Relaxed structures from a DFT study of the As vacancy at the As core of the 30° Shockley partial in GaAs (F-43m)

They can include metastable forms and reference structures, such as a clean host or a free molecule. Learned potentials proposed many of the starting structures, and made any amorphous part.

The defect in the dipole's cell (As287Ga288, charge -1), relaxed in r2SCAN:
575
Lattice="21.4436 -19.6645 0.9696 20.3312 19.6645 -0.8532 0 0 16.0337" pbc="T T T"
As 12.495 9.403 -0.362
Ga 28.726 10.258 -0.285
As 17.191 6.128 -0.186
As 24.155 6.127 -0.152
Ga 19.513 6.938 -0.153
Ga 26.46 6.952 -0.205
As 19.486 9.391 -0.163
As 26.431 9.404 -0.207
Ga 14.827 10.215 -0.234
Ga 21.804 10.206 -0.156
As 14.853 12.676 -0.206
Ga 17.254 3.676 -0.123
Ga 24.219 3.674 -0.1
As 21.803 12.658 -0.118
Ga 17.185 13.489 -0.131
Ga 24.113 13.478 -0.144
As 24.125 15.922 -0.059
As 17.25 15.944 -0.044
Ga 19.585 16.775 -0.016
As 12.803 -0.445 0.121
Ga 26.858 -2.861 0.233
Ga 12.899 -2.911 0.253
Ga 10.668 -6.115 0.425
As 10.603 -3.668 0.398
As 31.64 -3.587 0.394
Ga 31.62 -6.071 0.494
As 8.384 -6.972 0.604
Ga 6.082 -2.898 0.76
Ga 33.997 -2.805 0.861
As 6.25 -0.453 0.912
Ga 3.996 0.402 0.924
As 41.231 -0.427 1.1
Ga 38.943 0.411 1.162
As 4.265 2.849 1.204
As 34.163 -0.361 1.28
Ga 6.665 3.561 1.258
As 6.667 6.059 1.362
Ga 34.489 3.759 1.504
As 34.523 6.204 1.532
Ga 8.986 6.909 1.553
Ga 11.325 10.248 1.616
As 11.427 2.815 1.703
As 32.191 3.001 1.674
As 13.69 6.131 1.723
Ga 29.909 7.013 1.671
As 29.888 9.454 1.692
As 9.404 -0.525 1.825
Ga 13.73 3.674 1.808
Ga 27.68 3.686 1.848
As 27.624 6.143 1.789
Ga 16.015 6.946 1.805
As 16 9.403 1.784
As 22.961 9.388 1.844
Ga 18.325 10.214 1.839
Ga 25.27 10.209 1.808
As 25.261 12.656 1.843
As 18.425 2.855 1.904
As 25.383 2.857 1.907
Ga 20.741 3.667 1.915
As 20.678 6.12 1.86
Ga 22.991 6.937 1.853
As 18.338 12.67 1.876
Ga 20.659 13.489 1.896
As 23.216 -0.424 2.04
As 30.043 -0.407 1.953
Ga 18.534 0.404 2.039
Ga 25.517 0.403 2.004
As 20.705 15.944 1.985
Ga 23.023 16.777 1.967
As 16.221 -0.414 2.069
Ga 11.582 0.385 2.108
As 18.738 -16.788 2.209
Ga 21.056 -15.966 2.177
As 21.037 -3.689 2.18
Ga 16.369 -2.866 2.192
Ga 23.351 -2.877 2.185
As 21.113 -13.509 2.253
Ga 16.499 -12.662 2.31
Ga 23.438 -12.7 2.262
As 16.498 -10.212 2.329
As 23.454 -10.24 2.289
Ga 18.809 -9.405 2.287
Ga 25.782 -9.434 2.333
As 18.783 -6.952 2.265
As 25.769 -6.973 2.304
Ga 14.13 -6.132 2.334
Ga 21.097 -6.143 2.252
As 14.071 -3.68 2.272
As 28.05 -3.683 2.281
Ga 30.37 -2.821 2.319
Ga 11.855 -9.371 2.441
As 11.816 -6.913 2.442
Ga 28.092 -6.142 2.376
Ga 32.17 0.66 2.376
As 30.45 -10.274 2.482
As 32.79 -6.938 2.534
Ga 9.508 -2.854 2.453
Ga 7.232 -6.183 2.634
As 7.245 -3.754 2.7
Ga 35.132 -6.149 2.757
As 35.188 -3.69 2.843
Ga 37.545 -2.887 2.939
Ga 7.49 0.378 2.944
As 2.872 -0.424 2.954
Ga 0.582 0.411 3.026
As 37.791 -0.433 3.148
Ga 35.509 0.374 3.245
As 7.782 2.815 3.335
As 35.618 2.866 3.459
Ga 10.148 3.582 3.62
As 10.162 6.07 3.599
Ga 33.373 7.02 3.55
As 12.493 9.406 3.649
Ga 31.085 3.856 3.688
As 31.05 6.271 3.678
Ga 12.486 6.931 3.699
Ga 28.735 10.231 3.723
As 14.928 2.852 3.843
As 28.843 2.865 3.84
As 17.19 6.125 3.824
Ga 26.464 6.951 3.801
As 19.488 9.392 3.844
As 26.431 9.4 3.8
Ga 14.824 10.222 3.776
As 14.844 12.685 3.806
As 21.915 2.849 3.928
Ga 17.248 3.671 3.891
Ga 24.218 3.669 3.906
As 24.159 6.123 3.853
Ga 19.511 6.938 3.857
Ga 21.805 10.209 3.852
As 21.81 12.664 3.889
Ga 17.177 13.491 3.883
Ga 24.124 13.485 3.863
As 24.163 15.94 3.944
As 19.744 -0.42 4.037
Ga 22.045 0.397 4.027
Ga 28.913 0.383 3.976
As 17.23 15.947 3.978
Ga 19.559 16.777 4.001
As 26.627 -0.424 4.051
Ga 15.037 0.404 4.07
As 22.203 -16.79 4.172
Ga 17.583 -15.961 4.23
Ga 24.542 -15.973 4.177
As 17.558 -3.686 4.193
As 24.528 -3.701 4.214
Ga 19.862 -2.872 4.17
Ga 26.845 -2.87 4.249
As 12.726 -0.432 4.162
As 17.641 -13.501 4.297
As 24.597 -13.515 4.268
Ga 19.955 -12.687 4.264
Ga 26.939 -12.729 4.321
As 26.959 -10.255 4.346
As 19.965 -10.229 4.289
Ga 15.34 -9.399 4.342
Ga 22.285 -9.42 4.288
As 15.311 -6.951 4.321
As 22.264 -6.963 4.266
Ga 24.587 -6.156 4.292
Ga 17.617 -6.138 4.266
Ga 12.911 -2.878 4.289
As 13.032 -10.203 4.414
As 29.297 -6.94 4.406
As 31.657 -3.583 4.398
Ga 29.286 -9.417 4.457
Ga 10.662 -6.116 4.481
Ga 31.626 -6.068 4.499
As 10.611 -3.653 4.493
As 8.383 -6.993 4.613
Ga 6.15 -2.915 4.74
Ga 34.038 -2.84 4.854
As 6.332 -0.452 4.925
Ga 32.256 0.657 4.86
Ga 4.046 0.41 4.972
As 41.168 -0.423 5.126
Ga 38.879 0.415 5.2
As 4.243 2.869 5.22
As 34.38 -0.425 5.275
Ga 6.59 3.687 5.296
As 6.645 6.142 5.389
Ga 34.51 3.77 5.482
As 34.528 6.215 5.538
As 32.229 2.983 5.638
Ga 8.986 6.931 5.56
Ga 11.326 10.258 5.624
As 11.382 2.784 5.709
As 13.676 6.114 5.731
Ga 29.903 7.01 5.711
As 29.889 9.443 5.716
Ga 13.716 3.649 5.808
Ga 27.67 3.684 5.827
As 27.617 6.139 5.799
Ga 16.007 6.936 5.811
As 15.995 9.395 5.79
Ga 18.323 10.208 5.845
Ga 25.269 10.2 5.816
As 30.241 -0.348 5.947
As 18.441 2.856 5.909
As 25.375 2.853 5.916
Ga 20.751 3.669 5.923
As 20.683 6.122 5.866
Ga 22.995 6.935 5.857
As 22.96 9.386 5.852
As 25.255 12.646 5.855
As 18.338 12.664 5.881
Ga 20.659 13.485 5.901
As 16.305 -0.423 6.035
Ga 18.591 0.405 6.026
Ga 25.478 0.398 6.039
As 20.707 15.94 5.983
Ga 23.024 16.775 5.964
As 23.188 -0.43 6.06
As 18.723 -16.785 6.22
Ga 21.045 -15.962 6.187
As 21.031 -3.692 6.191
Ga 16.402 -2.875 6.195
Ga 23.345 -2.882 6.197
Ga 11.613 0.373 6.23
As 21.109 -13.505 6.261
Ga 16.504 -12.66 6.316
Ga 23.433 -12.69 6.272
As 16.498 -10.21 6.34
As 23.454 -10.232 6.297
Ga 18.809 -9.405 6.298
Ga 25.784 -9.428 6.34
As 18.78 -6.952 6.276
As 25.777 -6.964 6.311
Ga 14.154 -6.159 6.335
Ga 21.094 -6.146 6.262
As 14.113 -3.709 6.263
As 28.072 -3.663 6.285
Ga 30.398 -2.783 6.317
Ga 11.874 -9.432 6.438
As 11.858 -6.996 6.427
Ga 28.103 -6.127 6.382
As 30.45 -10.258 6.492
As 32.787 -6.93 6.546
Ga 7.228 -6.213 6.641
Ga 9.517 -3.007 6.617
As 7.22 -3.778 6.728
Ga 35.127 -6.143 6.777
As 35.172 -3.684 6.88
As 2.845 -0.423 6.946
Ga 37.523 -2.872 6.961
Ga 0.567 0.416 7.012
Ga 7.329 0.425 6.998
As 9.507 -0.614 7.242
As 37.713 -0.412 7.204
Ga 35.416 0.454 7.334
As 7.753 2.846 7.316
As 35.602 2.915 7.479
Ga 10.141 3.601 7.622
As 10.154 6.082 7.604
Ga 33.369 7.011 7.57
Ga 31.085 3.736 7.677
As 31.069 6.188 7.681
Ga 12.486 6.934 7.703
As 12.492 9.408 7.655
Ga 28.723 10.228 7.732
As 14.952 2.853 7.839
As 28.813 2.887 7.839
As 17.197 6.133 7.829
Ga 26.459 6.939 7.812
As 26.427 9.389 7.81
Ga 14.827 10.217 7.782
As 14.851 12.678 7.812
Ga 28.996 0.441 7.911
As 21.917 2.848 7.94
Ga 17.263 3.682 7.89
Ga 24.22 3.67 7.916
As 24.153 6.122 7.864
Ga 19.518 6.942 7.863
As 19.488 9.395 7.853
Ga 21.805 10.208 7.861
As 21.803 12.661 7.898
Ga 17.184 13.49 7.887
Ga 24.114 13.477 7.872
As 24.134 15.928 7.95
As 26.694 -0.413 8.029
Ga 15.209 0.413 8.037
As 17.245 15.945 7.974
Ga 19.577 16.777 8.006
As 12.968 -0.463 8.11
As 19.735 -0.421 8.061
Ga 22.033 0.395 8.051
As 22.191 -16.787 8.182
Ga 17.587 -15.955 8.249
Ga 24.522 -15.963 8.196
As 17.557 -3.689 8.214
As 24.538 -3.697 8.221
Ga 19.862 -2.873 8.185
Ga 26.856 -2.862 8.25
As 17.641 -13.496 8.31
As 24.59 -13.506 8.28
Ga 19.957 -12.686 8.278
As 19.969 -10.228 8.299
Ga 22.289 -9.419 8.301
As 15.307 -6.957 8.342
As 22.27 -6.962 8.275
Ga 24.594 -6.156 8.302
Ga 17.615 -6.142 8.282
Ga 12.979 -2.924 8.282
Ga 26.923 -12.699 8.355
As 26.952 -10.236 8.368
Ga 15.334 -9.407 8.357
As 29.292 -6.938 8.419
As 31.64 -3.583 8.411
As 13.02 -10.203 8.451
Ga 29.284 -9.413 8.47
Ga 10.728 -6.298 8.481
Ga 31.62 -6.066 8.512
As 10.75 -3.892 8.484
As 8.392 -7.009 8.617
Ga 6.102 -2.913 8.754
Ga 33.997 -2.802 8.879
As 6.144 -0.443 8.927
Ga 3.907 0.426 9.007
As 41.222 -0.425 9.139
Ga 38.936 0.413 9.189
As 4.225 2.872 9.232
As 34.164 -0.358 9.295
Ga 6.587 3.666 9.317
As 6.641 6.126 9.404
Ga 34.49 3.759 9.525
As 34.524 6.204 9.557
Ga 8.981 6.923 9.575
Ga 11.325 10.252 9.633
As 11.434 2.82 9.68
As 32.191 3.002 9.693
As 13.692 6.134 9.732
Ga 29.909 7.009 9.693
As 29.889 9.448 9.718
As 9.58 -0.625 9.769
Ga 13.749 3.679 9.8
As 27.623 6.14 9.809
Ga 16.019 6.949 9.817
As 16.001 9.404 9.8
Ga 25.273 10.208 9.823
As 18.439 2.857 9.918
As 25.383 2.856 9.926
Ga 20.75 3.672 9.931
Ga 27.68 3.683 9.867
As 20.683 6.124 9.876
Ga 22.995 6.939 9.869
As 22.963 9.39 9.861
Ga 18.326 10.215 9.855
As 18.338 12.671 9.893
As 25.264 12.654 9.856
Ga 20.66 13.489 9.915
As 30.041 -0.406 9.97
Ga 11.757 0.406 10.02
Ga 25.517 0.402 10.023
As 20.707 15.943 9.998
Ga 23.026 16.774 9.984
As 16.307 -0.422 10.079
As 23.216 -0.425 10.061
Ga 18.595 0.408 10.062
As 18.734 -16.786 10.232
Ga 21.052 -15.963 10.207
As 21.04 -3.69 10.201
Ga 16.402 -2.876 10.22
Ga 23.353 -2.878 10.204
As 21.112 -13.507 10.276
Ga 16.5 -12.664 10.33
Ga 23.437 -12.698 10.294
As 23.453 -10.239 10.314
Ga 18.811 -9.407 10.307
As 18.786 -6.954 10.286
As 25.769 -6.975 10.33
Ga 21.099 -6.144 10.271
As 14.107 -3.705 10.306
As 28.048 -3.683 10.299
Ga 30.368 -2.821 10.337
As 16.499 -10.214 10.351
Ga 25.782 -9.437 10.369
Ga 14.146 -6.156 10.357
Ga 28.091 -6.141 10.397
Ga 9.571 -3.007 10.425
Ga 32.169 0.66 10.393
As 30.448 -10.263 10.503
Ga 11.867 -9.407 10.491
As 11.843 -6.961 10.527
As 32.79 -6.935 10.552
Ga 7.236 -6.191 10.634
As 7.258 -3.76 10.697
Ga 35.131 -6.148 10.774
Ga 7.492 0.348 10.836
As 35.186 -3.69 10.861
Ga 37.543 -2.888 10.959
As 2.863 -0.432 11.029
Ga 0.576 0.411 11.073
As 37.786 -0.434 11.171
Ga 35.505 0.373 11.265
As 7.802 2.78 11.294
As 35.617 2.864 11.48
Ga 10.154 3.578 11.595
As 10.164 6.065 11.61
Ga 33.375 7.014 11.582
Ga 31.085 3.856 11.708
As 31.05 6.272 11.7
Ga 12.489 6.927 11.708
As 12.493 9.403 11.664
Ga 28.738 10.253 11.741
As 14.939 2.86 11.846
As 17.195 6.13 11.838
Ga 26.468 6.96 11.819
As 26.436 9.412 11.818
Ga 14.824 10.219 11.792
As 14.843 12.683 11.823
As 21.919 2.853 11.947
As 28.842 2.866 11.859
Ga 17.263 3.678 11.902
Ga 24.221 3.674 11.924
As 24.163 6.129 11.871
Ga 19.517 6.942 11.873
As 19.491 9.395 11.861
Ga 21.809 10.213 11.87
As 21.817 12.666 11.904
Ga 17.177 13.489 11.901
Ga 24.132 13.491 11.878
As 24.182 15.94 11.946
Ga 15.128 0.42 12.048
Ga 28.911 0.384 11.995
As 17.232 15.944 11.994
Ga 19.563 16.772 12.018
As 12.822 -0.453 12.074
As 19.757 -0.417 12.076
As 26.626 -0.423 12.071
Ga 22.055 0.4 12.056
As 22.204 -16.79 12.203
Ga 24.546 -15.979 12.231
As 17.57 -3.688 12.226
As 24.529 -3.699 12.234
Ga 19.873 -2.87 12.194
Ga 17.582 -15.961 12.253
As 17.64 -13.501 12.318
As 24.598 -13.521 12.303
Ga 19.954 -12.687 12.287
As 19.965 -10.229 12.31
Ga 22.284 -9.419 12.312
As 22.265 -6.963 12.287
Ga 24.587 -6.155 12.315
Ga 17.623 -6.141 12.291
Ga 12.898 -2.911 12.293
Ga 26.845 -2.869 12.268
Ga 26.944 -12.747 12.396
As 26.961 -10.268 12.389
Ga 15.344 -9.4 12.367
As 15.318 -6.952 12.353
As 29.296 -6.944 12.427
As 31.655 -3.585 12.416
As 13.039 -10.211 12.463
Ga 29.284 -9.421 12.484
Ga 31.625 -6.07 12.518
Ga 10.647 -6.049 12.52
As 8.381 -6.963 12.633
As 10.568 -3.552 12.572
Ga 6.165 -2.883 12.743
Ga 34.036 -2.843 12.872
Ga 32.253 0.655 12.878
As 6.53 -0.468 12.959
Ga 4.191 0.368 12.993
As 41.158 -0.428 13.156
Ga 38.872 0.415 13.224
As 4.296 2.832 13.242
As 34.376 -0.428 13.294
Ga 6.688 3.52 13.379
As 6.68 6.029 13.431
Ga 34.51 3.764 13.503
As 34.531 6.208 13.562
Ga 8.989 6.903 13.587
Ga 11.324 10.248 13.642
As 11.369 2.805 13.718
As 32.228 2.981 13.656
As 13.675 6.111 13.744
Ga 29.903 7.024 13.728
As 29.887 9.462 13.735
Ga 13.739 3.648 13.822
Ga 27.672 3.691 13.845
As 27.619 6.148 13.817
Ga 16.01 6.932 13.827
As 15.994 9.392 13.806
Ga 25.278 10.224 13.834
As 18.438 2.859 13.928
As 25.376 2.858 13.935
Ga 20.751 3.673 13.94
As 20.686 6.126 13.884
Ga 22.999 6.944 13.875
As 22.968 9.397 13.869
Ga 18.323 10.206 13.862
As 18.34 12.662 13.897
As 25.272 12.675 13.871
Ga 20.662 13.483 13.917
As 30.24 -0.35 13.964
As 20.718 15.937 13.995
Ga 23.041 16.766 13.973
As 16.277 -0.416 14.069
As 23.19 -0.425 14.087
Ga 18.578 0.409 14.056
Ga 25.48 0.403 14.061
Ga 11.879 0.456 14.09
As 18.724 -16.786 14.242
Ga 21.047 -15.964 14.213
As 21.034 -3.689 14.215
Ga 16.39 -2.871 14.213
Ga 23.347 -2.877 14.217
As 21.109 -13.507 14.283
Ga 16.504 -12.659 14.337
Ga 23.434 -12.694 14.3
As 23.455 -10.235 14.319
Ga 18.81 -9.404 14.319
As 18.783 -6.951 14.3
As 25.777 -6.965 14.333
Ga 21.096 -6.143 14.283
As 14.094 -3.688 14.289
As 28.072 -3.664 14.304
Ga 30.397 -2.785 14.335
As 16.5 -10.209 14.363
Ga 25.785 -9.429 14.369
Ga 14.144 -6.139 14.355
Ga 28.103 -6.128 14.402
As 30.451 -10.279 14.51
Ga 11.861 -9.389 14.464
As 11.836 -6.938 14.461
As 32.786 -6.938 14.563
Ga 9.381 -2.441 14.617
Ga 7.244 -6.145 14.664
Ga 35.126 -6.148 14.794
As 7.237 -3.706 14.755
As 35.172 -3.688 14.896
As 2.889 -0.438 14.929
Ga 37.524 -2.877 14.978
Ga 0.605 0.411 15.013
As 37.706 -0.416 15.222
Ga 8.021 -0.109 15.185
Ga 35.412 0.45 15.352
As 7.911 2.558 15.363
As 35.602 2.909 15.498
As 10.172 6.063 15.621
Ga 33.367 7.018 15.583
Ga 10.149 3.578 15.689
Ga 31.086 3.739 15.692
As 31.069 6.192 15.695
Ga 12.49 6.928 15.726
Ga 28.998 0.443 15.928
As 14.932 2.856 15.868
As 28.814 2.889 15.856
As 26.698 -0.411 16.047
Ga 15.104 0.41 16.047
As 21.914 2.851 15.958
As 19.717 -0.417 16.088
Ga 22.021 0.398 16.073
As 22.214 -16.792 16.195
Ga 24.557 -15.986 16.208
As 17.546 -3.681 16.232
As 24.539 -3.692 16.238
Ga 19.854 -2.87 16.202
Ga 17.584 -15.957 16.266
As 17.64 -13.498 16.327
As 24.604 -13.524 16.293
Ga 19.954 -12.686 16.294
As 19.969 -10.228 16.317
Ga 22.288 -9.417 16.317
As 22.271 -6.96 16.292
Ga 24.593 -6.15 16.318
Ga 17.609 -6.135 16.298
Ga 26.948 -12.74 16.367
As 26.961 -10.264 16.38
Ga 15.331 -9.396 16.373
As 15.3 -6.944 16.36
As 29.293 -6.946 16.434
As 13.018 -10.192 16.458
Ga 29.285 -9.424 16.485
